Relaxed surfaces of Fe6BSi (P21/m)

Miller indices refer to the conventional cell with roughly a = 5.5 Å, b = 6.8 Å, c = 4.5 Å, beta = 90.5°. A slab's termination, or an adsorbate's site, needn't be the most stable one. Unless it was free, the lattice is the bulk crystal's, which may come from another functional.

A (100) slab (4 B, 24 Fe and 4 Si atoms, net moment 60.4 μB), relaxed in r2SCAN:
32
Lattice="4.433 0 0 0 6.8168 0 0 0 25.3312" pbc="T T F"
Si 3.912 1.704 7.344
Fe 2.646 5.113 7.348
Fe 0.315 3.823 7.949
Fe 0.315 6.402 7.949
Fe 2.499 0.413 8.774
Fe 2.499 2.995 8.774
B 1.548 5.113 9.11
Fe 0.069 1.704 9.737
Fe 3.636 5.113 9.798
B 2.144 1.704 10.375
Fe 1.259 3.767 10.673
Fe 1.259 6.458 10.673
Fe 3.37 0.353 11.501
Fe 3.37 3.055 11.501
Si 4.404 5.113 12.011
Fe 1.279 1.704 12.417
Fe 2.251 5.113 12.914
Si 3.559 1.704 13.32
Fe 0.16 3.762 13.831
Fe 0.16 6.463 13.831
Fe 2.271 0.358 14.658
Fe 2.271 3.05 14.658
B 1.386 5.113 14.956
Fe 4.327 1.704 15.533
Fe 3.46 5.113 15.595
B 1.982 1.704 16.221
Fe 1.031 3.821 16.557
Fe 1.031 6.404 16.557
Fe 3.215 0.415 17.382
Fe 3.215 2.994 17.382
Fe 0.883 1.704 17.983
Si 4.051 5.113 17.987

A (10-1) slab (6 B, 36 Fe and 6 Si atoms, net moment 90 μB), relaxed in r2SCAN:
48
Lattice="6.8168 0 0 0 7.1766 0 0 0 25.4738" pbc="T T F"
Fe 5.113 4.519 7.406
Si 5.113 2.146 8.004
Fe 5.113 7.038 8.208
Fe 0.312 5.7 8.282
Fe 3.097 5.7 8.282
Fe 0.344 1.228 9.017
Fe 3.064 1.228 9.017
Si 1.704 3.083 9.376
Fe 3.891 3.652 9.371
Fe 6.334 3.652 9.371
B 5.113 5.322 9.366
B 1.704 6.779 9.421
Fe 3.717 6.487 10.384
Fe 6.508 6.487 10.384
Fe 5.113 1.603 10.594
Fe 1.704 5.024 10.724
Fe 1.704 0.9 11.125
Fe 5.113 4.427 11.507
Fe 0.386 3.029 11.553
Fe 3.023 3.029 11.553
Si 5.113 6.653 12.18
B 5.113 2.649 12.596
Fe 0.319 5.607 12.666
Fe 3.089 5.607 12.666
Fe 3.727 1.09 12.808
Fe 6.498 1.09 12.808
B 1.704 4.047 12.878
Si 1.704 0.044 13.294
Fe 3.794 3.667 13.921
Fe 6.431 3.667 13.921
Fe 1.704 2.269 13.967
Fe 5.113 5.797 14.349
Fe 5.113 1.672 14.75
Fe 1.704 5.094 14.88
Fe 0.308 0.21 15.09
Fe 3.1 0.21 15.09
B 1.704 1.374 16.108
Fe 0.482 3.044 16.102
Fe 2.926 3.044 16.102
Si 5.113 3.613 16.098
B 5.113 7.094 16.053
Fe 3.753 5.468 16.457
Fe 6.473 5.468 16.457
Fe 3.72 0.997 17.192
Fe 6.505 0.997 17.192
Fe 1.704 6.835 17.266
Si 1.704 4.55 17.47
Fe 1.704 2.178 18.068

A (210) slab (8 B, 48 Fe and 8 Si atoms, net moment 119.5 μB), relaxed in r2SCAN:
64
Lattice="4.433 0 0 -0.3011 14.8427 0 0 0 25.767" pbc="T T F"
Fe 2.336 14.765 7.268
Fe 0.334 1.34 7.36
Fe 2.48 2.319 7.944
Fe 0.025 13.853 8.318
Fe 0.096 3.799 8.367
Fe 1.313 6.08 8.446
Si -0.1 7.935 8.652
Si -0.196 11.606 8.701
B 2.242 4.168 8.8
B 1.566 0.564 8.956
Fe 3.501 5.807 9.347
Fe 2.225 13.252 9.363
Fe 3.669 0.861 9.543
Fe 2.19 8.18 9.836
Fe 1.307 2.367 9.972
Fe -0.004 9.763 10.004
Fe 2.202 10.873 10.333
Fe 3.405 3.369 10.437
Fe 1.322 5.001 10.669
Fe 4.177 12.432 10.911
Fe 0.955 14.699 10.858
Fe 0.096 7.42 11.044
B 1.858 12.704 11.389
Si 3.605 5.327 11.575
B 1.267 9.096 11.566
Si -0.024 1.61 11.651
Fe 3.067 14.384 11.894
Fe 3.323 9.408 12.125
Fe 2.26 7.073 12.201
Fe 0.935 10.945 12.446
Fe 2.256 1.934 12.519
Fe 0.218 3.597 12.751
Fe 3.011 11.943 13.016
Fe 0.973 13.606 13.248
Fe 2.294 4.595 13.321
Fe -0.095 6.132 13.642
Fe 0.968 8.467 13.566
Fe 0.162 1.156 13.873
Si 3.252 13.93 14.116
B 1.961 6.444 14.201
Si 4.057 10.214 14.192
B 1.371 2.836 14.378
Fe 3.132 8.12 14.723
Fe 2.274 0.842 14.909
Fe 3.485 3.108 14.856
Fe 1.907 10.539 15.098
Fe -0.176 12.171 15.33
Fe 1.027 4.667 15.435
Fe 3.233 5.778 15.763
Fe 1.922 13.174 15.795
Fe 1.039 7.36 15.931
Fe 3.993 14.68 16.224
Fe 1.004 2.288 16.404
Fe 4.161 9.733 16.42
B 1.964 0.134 16.811
B 0.987 11.372 16.967
Si 3.425 3.934 17.066
Si 3.329 7.606 17.115
Fe 1.916 9.46 17.321
Fe 3.204 1.687 17.449
Fe 3.132 11.742 17.4
Fe 0.749 13.222 17.823
Fe 2.895 14.201 18.407
Fe 0.893 0.776 18.499

A (30-1) slab (12 B, 72 Fe and 12 Si atoms, net moment 181.5 μB), relaxed in r2SCAN:
96
Lattice="6.8168 0 0 0 14.2611 0 0 0 24.1572" pbc="T T F"
Si 1.704 2.92 7.16
B 1.704 10.703 7.244
Fe 0.398 6.313 7.343
Fe 3.011 6.313 7.343
Si 5.113 13.068 7.27
Fe 1.704 8.519 7.502
Fe 0.46 12.379 7.487
Fe 2.949 12.379 7.487
Fe 3.833 3.888 7.573
Fe 6.392 3.888 7.573
Fe 5.113 1.563 7.722
B 5.113 5.526 7.711
Fe 1.704 0.565 7.753
Fe 3.64 10.128 7.867
Fe 6.585 10.128 7.867
Fe 5.113 7.564 8
B 1.704 6.56 8.962
Fe 0.388 2.163 9.098
Fe 3.021 2.163 9.098
Fe 3.86 14.121 9.122
Fe 6.365 14.121 9.122
Fe 1.704 4.396 9.154
Si 1.704 13.086 9.245
Fe 0.329 8.153 9.417
Fe 3.079 8.153 9.417
Fe 1.704 10.657 9.429
Fe 5.113 11.768 9.404
Fe 3.797 5.836 9.484
Fe 6.428 5.836 9.484
Si 5.113 9.331 9.459
Fe 5.113 3.599 9.598
B 5.113 1.44 9.835
B 1.704 2.544 10.694
Fe 1.704 0.393 10.99
Fe 0.343 12.465 10.982
Fe 3.065 12.465 10.982
Fe 1.704 6.552 11.135
Si 1.704 8.997 11.056
Fe 3.758 10.166 11.082
Fe 6.467 10.166 11.082
Fe 0.364 4.112 11.227
Fe 3.045 4.112 11.227
Fe 5.113 7.708 11.209
Si 5.113 5.249 11.276
Fe 5.113 13.887 11.349
Fe 3.752 1.835 11.359
Fe 6.473 1.835 11.359
B 5.113 11.72 11.614
B 1.704 12.762 12.543
Fe 0.343 8.385 12.798
Fe 3.065 8.385 12.798
Fe 1.704 10.595 12.808
Fe 1.704 2.513 12.948
Si 1.704 4.972 12.881
Fe 3.772 6.108 12.93
Fe 6.453 6.108 12.93
Fe 5.113 3.669 13.022
Fe 0.35 0.055 13.075
Fe 3.058 0.055 13.075
Si 5.113 1.223 13.102
Fe 5.113 9.828 13.167
Fe 3.752 12.017 13.175
Fe 6.473 12.017 13.175
B 5.113 7.677 13.463
B 1.704 8.78 14.322
Fe 1.704 6.621 14.559
Si 1.704 0.89 14.698
Fe 3.738 2.067 14.74
Fe 6.487 2.067 14.74
Fe 0.389 4.384 14.674
Fe 3.02 4.384 14.674
Fe 5.113 13.824 14.728
Fe 1.704 12.714 14.753
Si 5.113 11.396 14.912
Fe 5.113 5.825 15.004
Fe 0.452 10.36 15.035
Fe 2.956 10.36 15.035
Fe 3.796 8.058 15.059
Fe 6.429 8.058 15.059
B 5.113 3.661 15.195
Fe 1.704 2.656 16.157
Fe 0.232 0.093 16.291
Fe 3.177 0.093 16.291
B 1.704 4.695 16.446
Fe 1.704 8.658 16.435
Fe 5.113 9.656 16.405
Fe 0.424 6.333 16.584
Fe 2.984 6.333 16.584
Fe 5.113 1.702 16.655
Fe 3.868 12.103 16.67
Fe 6.357 12.103 16.67
Fe 3.806 3.908 16.814
Fe 6.419 3.908 16.814
Si 1.704 11.414 16.887
B 5.113 13.779 16.913
Si 5.113 7.3 16.998
